Relaxed surfaces of Ti12Li8IB32 (R-3m)

Miller indices refer to the conventional cell with roughly a = 6.0 Å, c = 50.6 Å. A slab's termination, or an adsorbate's site, needn't be the most stable one. Unless it was free, the lattice is the bulk crystal's, which may come from another functional.

A (0001) slab (32 B, 1 I, 8 Li and 12 Ti atoms), relaxed in r2SCAN with the first 24 atoms held:
53
Lattice="6.059 0 0 -3.0295 5.2473 0 0 0 29.6729" pbc="T T F"
Ti 3.03 1.749 12.868
Ti 0 1.751 12.868
Ti -1.513 4.372 12.868
Ti 1.513 4.372 12.868
B 0 0 14.47
B 3.03 0 14.468
B 1.514 0.874 14.469
B 4.545 0.874 14.469
B -1.515 2.624 14.468
B 1.515 2.624 14.468
B 0 3.498 14.469
B 3.03 3.499 14.469
Ti 0 1.749 16.077
Ti 3.03 1.749 16.077
Ti -1.515 4.373 16.077
Ti 1.515 4.373 16.077
B 0 0 17.685
B 3.03 0 17.684
B 1.515 0.875 17.685
B 4.544 0.875 17.685
B -1.514 2.624 17.684
B 1.514 2.624 17.684
B 0 3.498 17.684
B 3.03 3.498 17.685
I 0 0 7.564
Li 0 1.676 9.743
Li -1.578 4.409 9.743
Li 1.578 4.409 9.743
Li 3.03 1.749 9.777
B 0 3.498 11.244
B 0 0 11.322
B 1.516 0.875 11.285
B 4.543 0.875 11.285
B -1.514 2.624 11.258
B 1.514 2.624 11.258
B 3.03 3.497 11.285
B 0 5.247 11.258
Ti 0 1.749 19.297
Ti 3.03 1.749 19.297
Ti -1.515 4.373 19.297
Ti 1.515 4.373 19.297
B 0 0 20.879
B 3.03 0 20.878
B 1.515 0.875 20.878
B 4.544 0.875 20.878
B -1.515 2.624 20.878
B 1.515 2.624 20.878
B 0 3.498 20.878
B 3.03 3.498 20.878
Li 0 1.749 22.29
Li 3.03 1.749 22.291
Li -1.515 4.373 22.29
Li 1.515 4.373 22.29

A (0001) slab (64 B, 2 I, 16 Li and 24 Ti atoms), relaxed in r2SCAN:
106
Lattice="6.059 0 0 0 10.4945 0 0 0 32.1535" pbc="T T F"
I 0 0.015 7.53
Li 0 1.665 9.782
Li 3.03 1.716 9.84
Li 1.451 9.664 9.777
Li 4.608 9.664 9.777
Li 1.512 4.365 9.88
Li 4.547 4.365 9.88
Li 0 7.025 9.863
Li 3.03 7.01 9.875
B 0 0 11.326
B 3.03 0 11.268
B 1.514 0.87 11.292
B 4.545 0.87 11.292
B 1.512 2.613 11.263
B 4.547 2.613 11.263
B 0 3.489 11.26
B 3.03 3.489 11.261
B 0 5.247 11.264
B 3.03 5.247 11.263
B 1.514 6.127 11.263
B 4.545 6.127 11.263
B 1.513 7.883 11.263
B 4.546 7.883 11.263
B 0 8.754 11.291
B 3.03 8.755 11.255
Ti 0 1.75 12.872
Ti 3.03 1.749 12.871
Ti 1.515 4.373 12.854
Ti 4.544 4.373 12.854
Ti 0 6.996 12.86
Ti 3.03 6.996 12.856
Ti 1.516 9.619 12.873
Ti 4.543 9.619 12.873
B 3.03 -0.001 14.47
B 1.514 0.874 14.471
B 4.545 0.874 14.471
B 1.515 2.624 14.467
B 4.544 2.624 14.467
B 0 3.499 14.466
B 3.03 3.499 14.466
B 0 5.249 14.465
B 3.03 5.249 14.465
B 1.515 6.122 14.466
B 4.544 6.122 14.466
B 1.515 7.87 14.468
B 4.544 7.87 14.468
B 0 8.745 14.471
B 3.03 8.744 14.47
B 0 10.493 14.473
Ti 0 1.749 16.077
Ti 3.03 1.749 16.077
Ti 1.515 4.375 16.072
Ti 4.544 4.375 16.072
Ti 0 6.996 16.077
Ti 3.03 6.996 16.077
Ti 1.515 9.618 16.081
Ti 4.544 9.618 16.081
B 0 -0.001 17.687
B 1.515 0.874 17.686
B 4.544 0.874 17.686
B 1.514 2.624 17.683
B 4.545 2.624 17.683
B 0 3.5 17.68
B 3.03 3.499 17.683
B 0 5.248 17.683
B 3.03 5.248 17.684
B 1.515 6.123 17.685
B 4.544 6.123 17.685
B 1.515 7.871 17.688
B 4.544 7.871 17.688
B 0 8.744 17.688
B 3.03 8.744 17.689
B 3.03 10.493 17.688
Ti 0 1.748 19.281
Ti 3.03 1.749 19.283
Ti 1.516 4.373 19.28
Ti 4.543 4.373 19.28
Ti 0 6.997 19.294
Ti 3.03 6.996 19.297
Ti 1.515 9.62 19.299
Ti 4.544 9.62 19.299
B 0 3.498 20.828
B 0 0.01 20.893
B 3.03 0.01 20.893
B 1.512 0.886 20.89
B 4.547 0.886 20.89
B 1.514 2.629 20.861
B 4.545 2.629 20.861
B 3.03 3.498 20.886
B 0 5.239 20.862
B 3.03 5.238 20.899
B 1.513 6.11 20.89
B 4.546 6.11 20.89
B 1.514 7.865 20.89
B 4.545 7.865 20.89
B 0 8.746 20.89
B 3.03 8.745 20.89
Li 3.03 1.782 22.313
Li 0 6.968 22.291
Li 3.03 6.982 22.278
Li 1.512 9.627 22.273
Li 4.547 9.627 22.273
Li 0 1.833 22.371
Li 1.451 4.329 22.377
Li 4.608 4.329 22.377
I 0 3.483 24.624

A (10-17) slab (96 B, 3 I, 24 Li and 36 Ti atoms), relaxed in r2SCAN with the first 57 atoms held:
159
Lattice="6.059 0 0 -3.0295 21.3197 0 0 0 27.0887" pbc="T T F"
B 0 8.188 11.135
B 3.03 8.172 11.147
B -1.514 18.12 11.646
B 1.514 18.12 11.646
Li 3.03 16.464 11.738
Li 0 16.454 11.792
B 0 0.918 11.961
B 3.03 0.918 11.961
Ti -1.516 20.426 12.165
Ti 1.516 20.426 12.165
B 1.515 5.058 12.262
B 4.544 5.058 12.262
B 0 18.639 12.349
B 3.03 18.611 12.369
Ti 0 3.239 12.47
Ti 3.03 3.239 12.47
B 0 9.187 12.57
B 3.03 9.159 12.59
B 1.515 1.42 12.677
B 4.544 1.42 12.677
Ti 1.513 7.372 12.774
Ti 4.546 7.372 12.774
B 0 5.56 12.978
B 3.03 5.56 12.979
Li 3.03 11.344 13.147
Li 0 11.333 13.201
B 1.516 9.678 13.294
B 4.543 9.678 13.294
B 0 19.626 13.792
B 3.03 19.61 13.804
Li -1.482 17.928 13.893
Li 1.482 17.928 13.893
B 1.514 2.425 14.109
B 4.545 2.425 14.109
Ti 0 0.611 14.311
Ti 3.03 0.612 14.312
B 0 6.565 14.41
B 3.03 6.563 14.411
B -1.515 20.118 14.517
B 1.515 20.118 14.517
Ti 1.515 4.746 14.618
Ti 4.544 4.746 14.618
I 0 15.406 14.618
B -1.515 10.694 14.718
B 1.515 10.694 14.718
B 0 2.928 14.824
B 3.03 2.927 14.825
Ti 0 8.879 14.923
Ti 3.03 8.88 14.924
B 1.515 7.066 15.126
B 4.544 7.066 15.126
Li -1.482 12.884 15.342
Li 1.482 12.884 15.342
B 0 11.185 15.443
B 3.03 11.201 15.431
B -1.516 21.134 15.941
B 1.516 21.134 15.941
Li 0 14.381 6.139
Li 3.03 14.486 6.055
B -1.515 15.32 7.296
B 1.515 15.32 7.296
B 3.03 15.76 7.807
B 0 19.201 7.755
B 3.03 19.206 7.754
B 0 15.714 7.853
Ti -1.514 17.529 7.889
Ti 1.514 17.529 7.889
B 1.515 1.961 8.053
B 4.544 1.961 8.053
Ti 0 0.286 8.216
Ti 3.03 0.287 8.214
B -1.515 19.77 8.279
B 1.515 19.77 8.279
B 0 5.993 8.408
B 3.03 5.992 8.409
Ti 1.515 4.371 8.503
Ti 4.544 4.371 8.503
B 0 2.537 8.584
B 3.03 2.536 8.584
Li 0 8.22 8.856
Li 3.03 8.222 8.859
B 1.515 6.587 8.981
B 4.544 6.587 8.981
B 0 16.694 9.444
B 3.03 16.733 9.424
Li -1.562 14.927 9.483
Li 1.562 14.927 9.483
B -1.514 20.776 9.784
B 1.514 20.776 9.784
B 0 3.548 10.097
B 3.03 3.548 10.097
Ti 0 18.97 10.05
Ti 3.03 18.979 10.056
B -1.515 17.14 10.186
B 1.515 17.14 10.186
Ti 1.515 1.741 10.364
Ti 4.544 1.741 10.364
B 1.515 7.678 10.402
B 4.544 7.678 10.402
B 0 21.255 10.514
B 3.03 21.255 10.515
Ti 0 5.864 10.663
Ti 3.03 5.862 10.664
B 1.515 4.05 10.82
B 4.544 4.05 10.82
I 3.03 12.788 10.783
Li 1.548 9.87 11.045
Li 4.511 9.87 11.045
Li 0 19.477 16.054
Li 3.03 19.456 16.106
B 0 3.936 16.267
B 3.03 3.936 16.268
Ti 1.515 2.124 16.422
Ti 4.544 2.124 16.422
B 1.515 8.054 16.574
B 4.544 8.054 16.574
B 0 0.329 16.669
B 3.03 0.307 16.688
Ti 3.03 6.25 16.727
Ti 0 6.25 16.726
B 0 12.146 16.902
B 3.03 12.188 16.877
B 1.515 4.439 16.992
B 4.544 4.439 16.992
Ti 1.515 10.336 17.036
Ti 4.544 10.336 17.036
B 0 8.539 17.307
B 3.03 8.539 17.306
Li 0 14.357 17.366
Li 3.03 14.375 17.46
B -1.514 12.612 17.631
B 1.514 12.612 17.631
B 0 1.399 18.097
B 3.03 1.388 18.109
Li -1.542 21.019 18.246
Li 1.542 21.019 18.246
B 1.515 5.452 18.506
B 4.544 5.452 18.506
Ti 0 3.61 18.585
Ti 3.03 3.609 18.587
I 3.03 17.942 18.563
B 1.514 1.985 18.676
B 4.545 1.985 18.676
B 0 9.551 18.817
B 3.03 9.55 18.815
Ti 1.514 7.706 18.872
Ti 4.545 7.706 18.872
B 0 6.028 19.037
B 3.03 6.028 19.037
Ti 0 11.812 19.189
Ti 3.03 11.787 19.184
B -1.515 13.638 19.19
B 1.515 13.638 19.19
B 1.513 10.131 19.338
B 4.546 10.131 19.338
B 3.03 14.065 19.581
B 0 14.156 19.551
Li -1.564 15.756 19.801
Li 1.564 15.756 19.801

A (11-23) slab (128 B, 4 I, 32 Li and 48 Ti atoms), relaxed in r2SCAN with the first 82 atoms held:
212
Lattice="10.4945 0 0 -1.7491 17.7144 0 0 0 27.3158" pbc="T T F"
Ti 3.498 16.16 11.403
Ti 8.745 16.16 11.403
B 1.749 0.029 11.678
B 3.498 0.03 11.678
B 6.996 0.03 11.678
B 8.745 0.03 11.678
Li 6.141 9.753 11.795
Li 0.893 9.741 11.86
Ti -0.002 1.607 11.952
Ti 5.247 1.607 11.952
B -0.874 11.161 12.072
B 2.623 11.174 12.076
B 4.373 11.16 12.073
B 7.87 11.174 12.074
B 1.749 3.152 12.22
B 3.497 3.173 12.224
B 6.997 3.186 12.226
B 8.745 3.192 12.227
Ti 0.874 12.74 12.345
Ti 6.121 12.739 12.348
Li 0.038 4.6 12.471
Li 5.247 4.561 12.464
B -0.875 14.316 12.621
B 2.623 14.317 12.621
B 4.373 14.316 12.62
B 7.871 14.317 12.62
I 1.749 7.044 12.896
Ti 0.875 15.901 12.896
Ti 6.122 15.901 12.896
B -0.874 17.485 13.17
B 2.624 17.486 13.17
B 4.373 17.485 13.171
B 7.871 17.486 13.171
Li 3.46 9.488 13.32
Li 8.745 9.527 13.327
Ti 2.624 1.348 13.446
Ti 7.872 1.348 13.443
B 0.001 10.915 13.567
B 1.749 10.936 13.571
B 5.247 10.895 13.564
B 6.996 10.901 13.565
B 0.875 2.914 13.715
B 4.372 2.927 13.719
B 6.122 2.913 13.717
B 9.62 2.927 13.718
Ti 3.5 12.48 13.839
Ti 8.745 12.481 13.839
Li 2.605 4.346 13.931
Li 7.852 4.335 13.996
B 0 14.058 14.113
B 1.749 14.059 14.113
B 5.247 14.058 14.113
B 6.997 14.057 14.113
Ti 3.498 15.642 14.388
Ti 8.745 15.642 14.388
B 0 17.227 14.663
B 1.749 17.226 14.663
B 5.247 17.225 14.663
B 6.996 17.226 14.663
Li 0.893 9.234 14.78
Li 6.141 9.223 14.844
Ti 0 1.089 14.937
Ti 5.246 1.089 14.937
B -0.874 10.642 15.058
B 4.373 10.642 15.057
B 2.623 10.656 15.059
B 7.87 10.656 15.061
B 6.996 2.634 15.205
B 1.75 2.668 15.211
B 3.498 2.674 15.212
B 8.744 2.655 15.208
Ti 0.874 12.221 15.333
Ti 6.121 12.222 15.33
Li 0 4.043 15.449
Li 5.285 4.082 15.456
B -0.875 13.798 15.605
B 2.623 13.799 15.605
B 4.373 13.798 15.606
B 7.871 13.799 15.606
I 6.996 6.526 15.88
Ti 0.875 15.383 15.88
Ti 6.122 15.383 15.88
Li 3.501 10.839 7.101
Li 8.74 10.834 7.106
B 0.092 11.971 7.679
B 1.656 11.972 7.678
B 5.341 11.958 7.685
B 6.901 11.957 7.689
Ti 3.499 13.656 7.881
Ti 8.746 13.658 7.881
B 0.024 15.114 8.169
B 1.725 15.115 8.17
B 5.271 15.116 8.169
B 6.973 15.117 8.169
Ti 3.498 16.688 8.411
Ti 8.747 16.687 8.413
B 1.774 0.534 8.717
B 3.474 0.531 8.717
B 7.021 0.533 8.717
B 8.722 0.529 8.717
Ti 0.002 2.006 8.943
Ti 5.248 2.015 8.947
Li 6.137 10.226 8.893
Li 0.874 10.306 8.854
B -0.89 11.711 9.036
B 2.638 11.714 9.035
B 4.363 11.714 9.039
B 7.881 11.721 9.041
Li -0.014 4.919 9.193
B 7.09 3.614 9.328
B 8.649 3.643 9.326
B 1.843 3.682 9.336
Li 5.311 5.042 9.295
B 3.402 3.698 9.355
Ti 0.874 13.302 9.388
Ti 6.121 13.309 9.386
B -0.876 14.86 9.626
B 2.626 14.861 9.626
B 4.37 14.86 9.626
B 7.873 14.86 9.627
Ti 0.875 16.426 9.895
Ti 6.122 16.426 9.895
B 0.874 0.281 10.175
B 4.376 0.283 10.174
B 6.119 0.28 10.174
B 9.624 0.28 10.174
I 6.654 7.497 10.305
Li 8.693 10.02 10.304
Li 3.514 10.063 10.311
Ti 2.624 1.828 10.471
Ti 7.875 1.817 10.482
B 0.004 11.427 10.568
B 1.743 11.431 10.571
B 5.256 11.454 10.574
B 6.989 11.469 10.576
B 0.861 3.429 10.688
B 4.39 3.444 10.691
B 6.112 3.414 10.689
B 9.631 3.442 10.689
Ti 3.497 13.013 10.839
Ti 8.747 13.013 10.839
Li 7.838 4.907 10.964
Li 2.597 4.895 11.054
B -0.003 14.589 11.13
B 1.753 14.588 11.13
B 5.244 14.589 11.13
B 7 14.59 11.131
B -0.871 16.953 16.152
B 2.62 16.955 16.153
B 4.376 16.955 16.153
B 7.867 16.954 16.153
Li 3.472 8.939 16.282
Li 8.719 8.905 16.288
Ti 2.625 0.815 16.442
Ti 7.871 0.813 16.444
B 0.014 10.393 16.594
B 1.735 10.399 16.594
B 5.261 10.398 16.594
B 6.985 10.425 16.597
B 0.867 2.356 16.701
B 4.379 2.402 16.711
B 6.116 2.385 16.708
B 9.627 2.381 16.707
Ti 3.501 12.006 16.809
Ti 8.746 12.011 16.81
Li 7.865 3.829 16.944
Li 2.573 3.831 16.984
B 0.003 13.548 17.11
B 1.748 13.547 17.109
B 5.25 13.547 17.11
B 6.994 13.549 17.11
I 1.024 6.16 17.255
Ti 3.499 15.118 17.389
Ti 8.745 15.117 17.39
B 0.003 16.684 17.656
B 1.747 16.685 17.657
B 5.249 16.685 17.658
B 6.994 16.685 17.658
Ti 0 0.521 17.897
Ti 5.248 0.527 17.896
B 4.277 10.149 17.935
B -0.976 10.169 17.933
B 2.72 10.173 17.939
B 7.964 10.181 17.945
Li 0.876 8.796 18.029
Li 6.156 8.802 17.951
B 1.76 2.101 18.236
B 3.483 2.119 18.242
B 7.011 2.125 18.242
B 8.734 2.128 18.239
Ti 0.876 11.818 18.337
Ti 6.123 11.817 18.338
Li 5.248 3.545 18.415
Li 0.035 3.63 18.384
B -0.898 13.3 18.568
B 2.649 13.296 18.567
B 4.349 13.3 18.567
B 7.894 13.3 18.568
Ti 0.876 14.856 18.871
Ti 6.121 14.857 18.872
B -0.897 16.427 19.114
B 2.648 16.431 19.113
B 4.349 16.432 19.115
B 7.896 16.43 19.115
Ti 2.623 0.175 19.399
Ti 7.872 0.177 19.4
B 0.779 1.879 19.585
B 4.466 1.87 19.596
B 6.028 1.873 19.594
B 9.717 1.885 19.588
Li 2.614 3.026 20.154
Li 7.876 3.01 20.168

A (01-18) slab (96 B, 3 I, 24 Li and 36 Ti atoms), relaxed in r2SCAN with the first 53 atoms held:
159
Lattice="6.059 0 0 0 22.37 0 0 0 25.7606" pbc="T T F"
B 3.03 14.062 11.444
B 0 5.799 11.544
B 3.03 5.799 11.544
B 1.515 9.949 11.509
B 4.544 9.949 11.509
B 0 14.09 11.465
B 1.514 1.668 11.597
B 4.545 1.668 11.597
Li 1.548 15.744 11.696
Li 4.511 15.744 11.696
Ti 0 11.745 11.828
Ti 3.03 11.744 11.829
Ti 0 3.456 11.906
Ti 3.03 3.456 11.908
Ti 1.515 7.6 11.868
Ti 4.544 7.6 11.868
Li 1.482 21.826 12.04
Li 4.577 21.826 12.04
B 1.516 13.532 12.139
B 4.543 13.532 12.139
B 1.515 5.251 12.226
B 4.544 5.251 12.226
B 0 9.401 12.191
B 3.03 9.402 12.191
B 0 1.138 12.292
B 3.03 1.111 12.27
B 1.515 12.448 13.513
B 4.544 12.448 13.513
B 0 0.028 13.642
B 3.03 0.012 13.631
B 1.514 4.158 13.592
B 4.545 4.158 13.592
B 0 8.307 13.555
B 3.03 8.308 13.556
Li 0 14.084 13.703
Li 3.03 14.138 13.698
Ti 0 5.959 13.915
Ti 3.03 5.959 13.915
Ti 1.516 10.104 13.874
Ti 4.543 10.104 13.874
I 3.03 17.144 13.915
Ti 1.516 1.814 13.955
Ti 4.543 1.814 13.955
Li 3.03 20.15 14.131
Li 0 20.204 14.127
B 1.514 7.76 14.238
B 4.545 7.76 14.238
B 0 11.89 14.187
B 3.03 11.906 14.199
B 0 3.611 14.274
B 3.03 3.61 14.273
B 1.515 21.84 14.317
B 4.544 21.84 14.317
Li 1.475 18.857 7.362
Li 4.584 18.857 7.362
B 0 9.166 7.541
B 3.03 9.166 7.541
B 1.516 13.271 7.502
B 4.543 13.271 7.502
B 0 17.211 7.457
B 3.03 17.278 7.492
B 1.515 5.122 7.635
B 4.544 5.122 7.635
Ti 0 6.733 7.836
Ti 3.03 6.734 7.835
Ti 1.515 10.829 7.812
Ti 4.544 10.829 7.812
Ti 0 14.919 7.761
Ti 3.03 14.938 7.753
B 1.514 16.732 7.838
B 4.545 16.732 7.838
Li 1.514 2.871 7.93
Li 4.545 2.871 7.93
B 1.515 8.558 8.033
B 4.544 8.558 8.033
B 0 12.658 7.984
B 3.03 12.661 7.987
B 0 4.492 8.166
B 3.03 4.492 8.164
B 0 11.556 9.429
B 3.03 11.554 9.426
B 1.514 15.643 9.357
B 4.545 15.643 9.357
B 0 3.306 9.51
B 3.03 3.308 9.51
B 1.515 7.448 9.479
B 4.544 7.448 9.479
Li 0 17.418 9.606
Li 3.03 17.359 9.627
I 0 20.412 9.654
Ti 1.514 13.333 9.811
Ti 4.545 13.333 9.811
Ti 1.515 5.101 9.894
Ti 4.544 5.101 9.894
Ti 0 9.237 9.861
Ti 3.03 9.236 9.86
Li 0 1.067 10.026
Li 3.03 1.127 10.031
B 1.515 11.028 10.128
B 4.544 11.028 10.128
B 3.03 15.149 10.071
B 0 15.168 10.084
B 1.513 2.753 10.203
B 4.546 2.753 10.203
B 0 6.9 10.17
B 3.03 6.9 10.169
B 1.515 6.661 15.613
B 4.544 6.661 15.613
B 0 10.793 15.566
B 3.03 10.817 15.585
B 0 2.532 15.656
B 3.03 2.532 15.655
B 1.516 20.776 15.708
B 4.543 20.776 15.708
Li 1.473 12.5 15.806
Li 4.586 12.5 15.806
Ti 1.514 4.322 15.923
Ti 4.545 4.322 15.923
Ti 0 8.459 15.885
Ti 3.03 8.462 15.887
Ti 0 0.223 15.969
Ti 3.03 0.227 15.966
Li 1.559 18.526 16.103
Li 4.5 18.526 16.103
B 0 6.112 16.304
B 3.03 6.112 16.304
B 1.514 10.254 16.268
B 4.545 10.254 16.268
B 1.515 2.001 16.355
B 4.544 2.001 16.355
B 0 20.279 16.409
B 3.03 20.304 16.441
I 0 14.53 17.239
B 1.514 9.075 17.614
B 4.545 9.075 17.614
B 0 5.002 17.748
B 3.03 5.002 17.748
B 1.516 0.894 17.798
B 4.543 0.894 17.798
Li 0 10.738 17.85
Ti 1.515 6.833 17.948
Ti 4.544 6.833 17.948
Li 3.03 10.706 17.855
B 0 19.166 17.9
B 3.03 19.184 17.936
Ti 0 2.73 17.971
Ti 3.03 2.73 17.97
Ti 1.511 20.995 18.021
Ti 4.548 20.995 18.021
B 0 8.445 18.145
B 3.03 8.445 18.145
B 1.515 4.394 18.241
B 4.544 4.394 18.241
B 0 0.281 18.278
B 3.03 0.285 18.281
B 1.51 18.673 18.283
B 4.549 18.673 18.283
Li 0 17.032 18.461
Li 3.03 17.144 18.698

A (11-26) slab (128 B, 4 I, 32 Li and 48 Ti atoms), relaxed in r2SCAN with the first 106 atoms held:
212
Lattice="10.4945 0 0 3.4982 18.4753 0 0 0 28.8447" pbc="T T F"
Li 6.141 6.127 11.612
Li 11.388 6.106 11.674
B 5.248 10.995 11.733
B 6.996 10.996 11.733
B 10.495 10.995 11.733
B 12.244 10.995 11.733
Ti 6.123 16.042 11.883
Ti 11.37 16.043 11.881
B 2.623 7.485 12.119
B 4.373 7.472 12.114
B 7.87 7.485 12.117
B 9.62 7.472 12.113
I 1.749 3.276 12.26
Ti 3.498 12.514 12.26
Ti 8.745 12.514 12.26
B 4.373 17.544 12.402
B 9.621 17.543 12.404
B 7.871 17.556 12.408
B 13.118 17.556 12.407
Ti 6.121 8.986 12.64
Ti 11.368 8.986 12.638
Li 2.605 0.447 12.847
B 5.247 14.033 12.788
B 6.996 14.033 12.788
B 10.495 14.032 12.787
B 12.243 14.033 12.788
Li 7.852 0.425 12.909
Li 3.46 5.62 13.074
Li 8.745 5.657 13.087
B 2.623 10.498 13.165
B 4.373 10.498 13.164
B 7.871 10.499 13.164
B 9.62 10.498 13.164
Ti 3.498 15.545 13.313
Ti 8.744 15.545 13.313
B 5.247 6.969 13.542
B 6.996 6.975 13.544
B 10.496 6.988 13.549
B 1.749 7.008 13.556
Ti 6.122 12.017 13.691
Ti 11.369 12.017 13.691
B 10.495 17.027 13.827
B 12.242 17.046 13.834
B 5.248 17.059 13.838
B 6.996 17.065 13.84
Ti 3.5 8.489 14.07
Ti 8.745 8.489 14.07
B 2.624 13.537 14.219
B 4.373 13.536 14.219
B 7.871 13.537 14.219
B 9.62 13.536 14.218
Li 3.498 18.377 14.296
Li 8.783 18.415 14.309
Li 6.141 5.112 14.536
Li 11.388 5.134 14.474
B 5.247 10.002 14.595
B 6.997 10.001 14.595
B 10.495 10.002 14.595
B 12.244 10.003 14.595
Ti 6.123 15.049 14.742
Ti 11.37 15.048 14.745
B 2.623 6.492 14.979
B 4.373 6.479 14.975
B 7.87 6.491 14.981
B 9.62 6.478 14.976
I 6.996 2.283 15.122
Ti 3.498 11.521 15.122
Ti 8.745 11.521 15.122
B 4.373 16.549 15.266
B 9.621 16.55 15.264
B 7.871 16.563 15.269
B 13.118 16.562 15.27
Ti 6.121 7.993 15.5
Ti 11.368 7.992 15.502
B 5.247 13.038 15.649
B 6.996 13.039 15.65
B 10.494 13.04 15.65
B 12.244 13.039 15.65
Li 11.35 17.929 15.709
Li 6.103 17.907 15.771
Li 8.708 4.626 15.936
Li 3.498 4.664 15.949
B 2.623 9.505 16.026
B 4.373 9.504 16.026
B 7.871 9.505 16.026
B 9.62 9.504 16.026
Ti 3.497 14.552 16.175
Ti 8.745 14.552 16.175
B 1.749 5.982 16.406
B 5.248 5.995 16.411
B 6.996 6.014 16.418
B 10.495 5.976 16.404
Ti 6.122 11.024 16.553
Ti 11.369 11.024 16.553
B 5.247 16.033 16.689
B 6.995 16.053 16.696
B 10.495 16.066 16.7
B 12.244 16.072 16.702
Ti 3.498 7.496 16.932
Ti 8.747 7.496 16.932
B 2.624 12.543 17.081
B 4.373 12.543 17.08
B 7.871 12.543 17.081
B 9.62 12.542 17.081
Li 3.536 17.421 17.171
Li 8.745 17.384 17.158
Li 3.504 7.936 7.163
Li 8.733 7.91 7.179
B 5.345 8.944 7.918
B 6.901 8.946 7.926
B 10.587 8.961 7.915
B 12.15 8.965 7.91
Ti 3.498 10.607 8.382
Ti 8.745 10.608 8.382
Li 6.158 6.997 8.842
Li 11.364 7.124 8.803
B 5.272 12.005 8.9
B 6.974 12.007 8.9
B 10.518 12.004 8.902
B 12.219 12.002 8.901
B 2.638 8.497 9.207
B 4.363 8.498 9.212
B 7.881 8.514 9.22
B 9.603 8.496 9.21
Ti 3.497 13.525 9.399
Ti 8.746 13.523 9.399
I 6.908 4.314 9.711
Ti 6.121 10.025 9.806
Ti 11.369 10.016 9.805
B 5.271 15.017 9.951
B 6.972 15.014 9.951
B 10.52 15.016 9.951
B 12.219 15.015 9.951
Li 3.522 6.65 10.201
Li 8.656 6.563 10.177
B 2.625 11.517 10.296
B 4.37 11.518 10.296
B 7.873 11.518 10.297
B 9.618 11.516 10.297
Ti 8.745 16.448 10.429
Ti 3.5 16.453 10.429
B 1.742 7.976 10.675
B 5.257 8.007 10.686
B 6.988 8.032 10.695
B 10.497 7.971 10.673
Ti 6.121 13.025 10.814
Ti 11.37 13.024 10.814
Li 5.251 0.867 11.134
B 5.341 17.968 11.063
B 6.909 17.987 11.061
B 10.588 18.012 11.083
B 12.152 18.027 11.094
Ti 3.497 9.498 11.195
Ti 8.746 9.498 11.196
Li 10.56 0.923 11.255
B 4.371 14.533 11.347
B 7.873 14.532 11.347
B 9.619 14.532 11.347
B 13.12 14.534 11.348
I 1.043 1.585 16.699
Li 6.154 4.18 17.484
B 1.748 9.003 17.467
B 5.249 9.003 17.467
B 6.995 9.005 17.467
B 10.497 9.003 17.466
Li 0.877 4.166 17.58
Ti 6.122 14.035 17.622
Ti 11.368 14.043 17.624
B 2.718 5.537 17.736
B 4.286 5.522 17.737
B 7.958 5.544 17.742
B 9.524 5.531 17.729
Ti 3.498 10.513 17.997
Ti 8.746 10.513 17.997
B 4.369 15.54 18.14
B 7.874 15.546 18.144
B 9.613 15.548 18.145
B 13.126 15.549 18.143
Ti 6.123 7.081 18.382
Ti 11.369 7.082 18.381
B 5.249 12.014 18.516
B 6.995 12.014 18.516
B 10.497 12.014 18.516
B 12.241 12.015 18.515
Li 11.372 16.834 18.627
Li 6.111 16.851 18.611
B 2.649 8.518 18.862
B 4.347 8.522 18.862
B 7.896 8.521 18.863
B 9.595 8.521 18.862
Ti 3.498 13.511 19.008
Ti 8.746 13.513 19.007
Ti 6.122 10.011 19.415
Ti 11.369 10.01 19.415
B 5.259 15.015 19.612
B 6.983 15.016 19.613
B 10.507 15.014 19.616
B 12.233 15.015 19.613
B 2.647 11.525 19.912
B 4.349 11.524 19.912
B 7.894 11.523 19.913
B 9.597 11.524 19.912
Li 3.5 16.379 20.023
Li 8.744 16.376 20.026
Ti 6.121 12.911 20.439
Ti 11.37 12.913 20.437
B 4.282 14.54 20.913
B 7.962 14.539 20.913
B 9.527 14.539 20.915
B 13.21 14.538 20.916
Li 6.121 15.554 21.665
Li 11.37 15.554 21.667
